Relaxed surfaces of V2O3 (R-3c)

Miller indices refer to the conventional cell with roughly a = 5.0 Å, c = 14.0 Å. A slab's termination, or an adsorbate's site, needn't be the most stable one. Unless it was free, the lattice is the bulk crystal's, which may come from another functional.

A (01-12) slab with OH added as an adsorbate (HO13V8, net moment 0.4 μB), relaxed in RPBE with the first 10 atoms held:
22
Lattice="4.983 0 0 0 5.5936 0 0 0 20.5093" pbc="T T F"
O 3.345 2.412 6.079
O 4.13 5.209 6.079
V 2.631 0.685 6.645
V 4.843 3.481 6.645
O 0.928 1.823 7.042
O 1.564 4.62 7.042
V 4.967 0.221 7.753
V 2.508 3.018 7.753
O 3.287 1.174 8.39
O 4.187 3.971 8.39
O 1.681 3.066 9.576
O 0.738 0.28 9.66
V 2.459 1.184 10.219
V 0.026 4.033 10.245
O 4.021 2.434 10.891
O 3.373 5.163 10.956
V 2.241 3.553 11.336
V 4.931 0.806 11.698
O 1.643 1.831 11.899
O 0.82 4.59 11.933
O 4.28 1.008 13.369
H 3.316 1.125 13.468
